Relaxed surfaces of Hf7RbN8 (R-3m)

Miller indices refer to the conventional cell with roughly a = 3.2 Å, c = 67.2 Å. A slab's termination, or an adsorbate's site, needn't be the most stable one. Unless it was free, the lattice is the bulk crystal's, which may come from another functional.

A (0001) slab (14 Hf, 16 N and 2 Rb atoms), relaxed in r2SCAN:
32
Lattice="3.2259 0 0 0 5.5874 0 0 0 38.2977" pbc="T T F"
Rb 0 0.087 8.041
N 1.613 4.681 10.249
N 0 1.84 10.299
Hf 0 3.715 11.147
Hf 1.613 0.94 11.231
N 1.613 2.805 12.672
N 0 5.578 12.689
Hf 0 1.867 13.985
Hf 1.613 4.652 13.972
N 1.613 0.929 15.239
N 0 3.728 15.241
Hf 0 0.001 16.542
Hf 1.613 2.792 16.544
N 0 1.863 17.858
N 1.613 4.657 17.856
Hf 1.613 0.931 19.149
Hf 0 3.725 19.149
N 0 -0.001 20.44
N 1.613 2.793 20.442
Hf 0 1.861 21.756
Hf 1.613 4.658 21.754
N 1.613 0.934 23.059
N 0 3.722 23.057
Hf 1.613 2.798 24.326
Hf 0 5.583 24.313
N 0 1.872 25.609
N 1.613 4.645 25.626
Hf 1.613 0.922 27.067
Hf 0 3.735 27.151
N 0 0.023 27.999
N 1.613 2.769 28.049
Rb 0 1.775 30.257

A (1 0 -1 10) slab (28 Hf, 32 N and 4 Rb atoms), relaxed in r2SCAN:
64
Lattice="3.2259 0 0 0 24.2565 0 0 0 25.8894" pbc="T T F"
Hf 0 21.997 8.103
Rb 0 4.659 8.317
N 0 12.421 8.263
N 1.613 23.469 8.255
Hf 1.613 13.662 8.532
Hf 0 0.755 8.8
N 0 15.306 8.757
N 1.613 2.106 9.023
N 1.613 7.101 9.065
Hf 1.613 16.75 9.256
N 0 18.308 9.439
Hf 0 8.223 9.537
Hf 1.613 19.808 9.74
N 1.613 10.062 9.938
Hf 0 11.453 10.065
N 0 21.386 10.175
Hf 1.613 22.939 10.51
N 1.613 13.127 10.609
N 0 0.333 10.881
Hf 0 14.764 11.016
Hf 1.613 2.052 11.138
N 1.613 16.281 11.349
Rb 1.613 5.655 11.532
N 0 8.135 11.618
N 0 3.247 11.663
Hf 0 17.82 11.687
N 1.613 19.394 11.967
Hf 1.613 9.369 12.12
Hf 0 20.966 12.346
N 0 11.103 12.431
N 1.613 22.542 12.726
Hf 1.613 12.643 12.822
Hf 0 24.072 13.067
N 0 14.173 13.163
N 1.613 1.356 13.459
Hf 1.613 15.749 13.543
Hf 0 3.089 13.77
N 0 17.321 13.923
N 1.613 9.211 14.227
Hf 1.613 18.895 14.203
N 1.613 4.324 14.271
Rb 0 6.804 14.357
N 0 20.435 14.541
Hf 0 10.407 14.751
Hf 1.613 21.951 14.873
N 1.613 12.126 15.008
N 0 23.588 15.28
Hf 0 13.777 15.379
N 1.613 15.329 15.715
Hf 1.613 1.006 15.825
N 0 2.397 15.952
Hf 0 16.907 16.149
Hf 1.613 4.236 16.352
N 1.613 18.407 16.451
Hf 0 19.965 16.633
N 0 5.357 16.824
N 0 10.353 16.866
Hf 1.613 11.704 17.089
N 1.613 21.409 17.132
Hf 0 23.053 17.358
N 1.613 0.038 17.627
Rb 1.613 7.8 17.573
N 0 13.246 17.635
Hf 1.613 14.718 17.786

A (1 0 -1 10) slab (28 Hf, 32 N and 4 Rb atoms), relaxed in r2SCAN:
64
Lattice="3.2259 0 0 0 24.2565 0 0 0 26.6346" pbc="T T F"
N 0 3.896 8.133
Hf 1.613 5.129 8.392
N 0 6.774 8.683
Rb 1.613 12.211 8.679
Hf 0 21.267 9.004
Hf 1.613 8.286 9.118
N 1.613 22.734 9.112
N 0 9.63 9.372
N 0 14.637 9.435
Hf 0 24.184 9.658
N 1.613 1.489 9.849
Hf 1.613 15.76 9.919
Hf 0 2.999 9.992
N 0 17.582 10.34
N 1.613 4.639 10.469
Hf 1.613 18.976 10.601
Hf 0 6.218 10.896
N 0 20.582 11.046
N 1.613 7.838 11.183
Hf 1.613 22.158 11.411
Hf 0 9.563 11.49
N 0 23.786 11.726
Rb 0 13.171 11.889
N 1.613 10.761 12.011
N 1.613 15.635 12.004
Hf 1.613 1.097 12.124
N 0 2.653 12.278
Hf 0 16.862 12.516
Hf 1.613 4.175 12.715
N 1.613 18.594 12.841
N 0 5.771 13.032
Hf 0 20.158 13.189
Hf 1.613 7.316 13.446
N 1.613 21.703 13.603
N 0 8.88 13.794
Hf 0 23.3 13.92
Hf 1.613 10.612 14.118
N 1.613 0.564 14.356
Hf 0 2.121 14.51
N 0 11.839 14.63
N 0 16.713 14.624
Rb 1.613 14.303 14.745
N 1.613 3.689 14.909
Hf 1.613 17.911 15.145
Hf 0 5.316 15.223
N 0 19.636 15.452
N 1.613 6.892 15.589
Hf 1.613 21.256 15.738
Hf 0 8.498 16.034
N 0 22.835 16.166
N 1.613 9.892 16.295
Hf 1.613 0.218 16.642
Hf 0 11.714 16.715
N 0 1.729 16.785
Hf 1.613 3.29 16.977
N 1.613 12.837 17.2
N 1.613 17.844 17.262
N 0 4.74 17.523
Hf 0 19.188 17.517
Hf 1.613 6.207 17.63
Rb 0 15.263 17.956
N 1.613 20.7 17.951
Hf 0 22.345 18.242
N 1.613 23.578 18.501

A (10-17) slab (28 Hf, 32 N and 4 Rb atoms), relaxed in r2SCAN with the first 22 atoms held:
64
Lattice="3.2259 0 0 -1.6129 23.3271 0 0 0 26.6278" pbc="T T F"
Hf 0 1.322 11.674
N 1.613 17.916 11.693
Hf 1.613 11.037 11.756
N 1.613 2.847 12.2
N 0 12.673 12.249
Hf 0 19.424 12.224
Hf 0 4.484 12.693
Hf 1.613 14.198 12.775
N 1.613 20.931 12.756
N 1.613 5.686 13.313
N 0 15.677 13.315
Hf 0 22.444 13.285
Rb 0 8.15 13.566
N 0 0.623 13.817
N 1.613 10.615 13.818
Hf 1.613 17.184 13.846
Hf 1.613 2.102 14.356
Hf 0 11.817 14.438
N 0 18.697 14.376
N 0 3.628 14.882
N 1.613 13.454 14.932
Hf 1.613 20.204 14.907
Rb 0 8.02 6.377
N 1.613 9.342 8.246
N 0 14.454 8.213
Hf 1.613 15.657 8.613
N 1.613 22.646 8.668
Hf 0 10.298 9.044
N 0 17.268 9.005
Hf 1.613 0.521 9.062
N 0 2.087 9.566
N 1.613 11.98 9.659
Hf 1.613 18.619 9.677
Hf 0 13.349 9.937
N 0 20.127 10.087
Hf 1.613 3.559 10.157
Rb 1.613 7.252 10.393
Hf 1.613 21.613 10.445
N 0 4.812 10.601
N 1.613 14.904 10.634
N 0 9.854 11.064
N 0 23.139 11.089
Hf 0 16.464 11.212
Hf 1.613 5.395 15.412
N 0 21.69 15.388
Hf 0 15.064 15.48
Hf 1.613 23.205 15.926
N 0 6.505 16.048
N 1.613 16.551 15.963
N 1.613 1.414 16.439
N 0 11.563 16.546
Hf 0 18.043 16.601
Hf 1.613 12.824 16.945
Hf 0 3.016 17.026
Rb 1.613 9.124 17.032
N 1.613 19.504 17.066
N 1.613 4.281 17.442
Hf 0 21.03 17.441
N 0 14.303 17.663
Hf 1.613 15.732 17.974
N 1.613 22.422 18.15
Hf 0 6.064 18.153
Hf 1.613 0.541 18.403
N 1.613 7.008 18.748

A (10-17) slab (28 Hf, 32 N and 4 Rb atoms), relaxed in r2SCAN with the first 25 atoms held:
64
Lattice="3.2259 0 0 -1.6129 23.3271 0 0 0 26.3787" pbc="T T F"
Hf 1.613 3.664 11.423
N 0 20.258 11.442
Hf 0 13.379 11.505
N 0 5.189 11.949
N 1.613 15.015 11.998
Hf 1.613 21.766 11.974
Hf 1.613 6.826 12.442
Hf 0 16.541 12.524
N 0 23.273 12.505
Hf 0 1.459 13.034
N 0 8.028 13.062
N 1.613 18.019 13.064
Rb 1.613 10.493 13.315
N 1.613 2.966 13.566
N 0 12.957 13.567
Hf 0 19.526 13.595
Hf 0 4.444 14.105
N 1.613 21.039 14.125
Hf 1.613 14.159 14.187
N 1.613 5.97 14.631
N 0 15.796 14.681
Hf 0 22.546 14.656
Hf 0 7.606 15.125
N 0 0.727 15.187
Hf 1.613 17.321 15.207
Rb 1.613 10.419 6.099
N 0 11.73 7.97
N 1.613 1.653 8.425
Hf 0 18.113 8.438
N 1.613 19.546 8.706
Hf 0 2.853 8.822
Hf 1.613 12.679 8.781
N 1.613 4.426 9.318
N 0 14.356 9.401
Hf 0 20.928 9.419
Hf 1.613 15.699 9.821
N 1.613 22.449 9.828
Hf 0 5.9 9.903
Rb 0 9.598 10.106
Hf 1.613 0.593 10.183
N 1.613 7.153 10.35
N 0 17.214 10.428
N 0 2.139 10.842
N 1.613 12.207 10.799
Hf 1.613 18.735 10.934
Hf 1.613 2.231 15.683
N 1.613 8.746 15.776
N 0 18.848 15.788
N 0 3.743 16.193
N 1.613 13.855 16.278
Hf 1.613 20.389 16.444
Rb 0 11.39 16.693
Hf 0 15.107 16.706
Hf 1.613 5.322 16.816
N 0 21.862 16.795
Hf 0 0.06 17.214
N 0 6.569 17.23
N 1.613 16.562 17.332
Hf 0 18.139 17.81
N 1.613 1.442 17.913
Hf 1.613 8.374 17.873
Hf 0 2.879 18.172
N 1.613 19.342 18.203
N 0 9.327 18.46

A (10-14) slab (28 Hf, 32 N and 4 Rb atoms), relaxed in r2SCAN with the first 28 atoms held:
64
Lattice="3.2259 0 0 0 22.7054 0 0 0 28.5951" pbc="T T F"
N 1.613 16.458 12.147
N 0 21.729 12.214
N 1.613 4.307 12.28
N 0 9.394 12.378
Hf 0 17.91 12.849
Hf 1.613 0.458 12.92
Rb 1.613 11.811 12.92
Hf 0 5.712 12.99
N 0 14.228 13.462
N 0 1.893 13.625
N 1.613 19.315 13.56
N 1.613 7.164 13.692
Hf 1.613 15.349 14.219
Hf 1.613 3.333 14.33
Hf 0 20.748 14.265
Hf 0 8.731 14.376
N 0 16.916 14.903
N 0 4.765 15.035
N 1.613 22.188 14.97
N 1.613 9.852 15.133
Hf 1.613 18.368 15.605
Hf 0 0.917 15.675
Hf 1.613 6.17 15.746
Rb 0 12.269 15.675
N 1.613 14.686 16.218
N 0 19.773 16.316
N 1.613 2.351 16.381
N 0 7.623 16.448
N 0 13.524 7.943
Hf 1.613 14.43 8.624
Hf 0 19.938 8.995
Rb 0 11.305 9.301
N 1.613 21.337 9.42
N 0 16.091 9.527
N 0 4.1 9.801
Hf 1.613 17.328 10.086
Hf 1.613 5.247 10.337
Hf 0 22.638 10.282
N 1.613 13.716 10.647
N 1.613 1.405 10.874
N 0 18.827 10.856
N 0 6.771 10.989
Hf 0 2.826 11.407
Hf 0 14.772 11.417
Hf 1.613 20.287 11.533
Hf 1.613 8.14 11.776
Hf 0 15.94 16.819
Hf 0 3.794 17.062
Hf 1.613 9.309 17.178
Hf 1.613 21.254 17.188
N 1.613 17.31 17.606
N 1.613 5.253 17.739
N 0 22.675 17.721
N 0 10.364 17.948
Hf 1.613 1.443 18.313
Hf 0 18.833 18.258
Hf 0 6.753 18.509
N 1.613 19.98 18.794
N 1.613 7.99 19.068
N 0 2.743 19.175
Rb 1.613 12.775 19.294
Hf 1.613 4.143 19.6
Hf 0 9.65 19.971
N 1.613 10.557 20.652
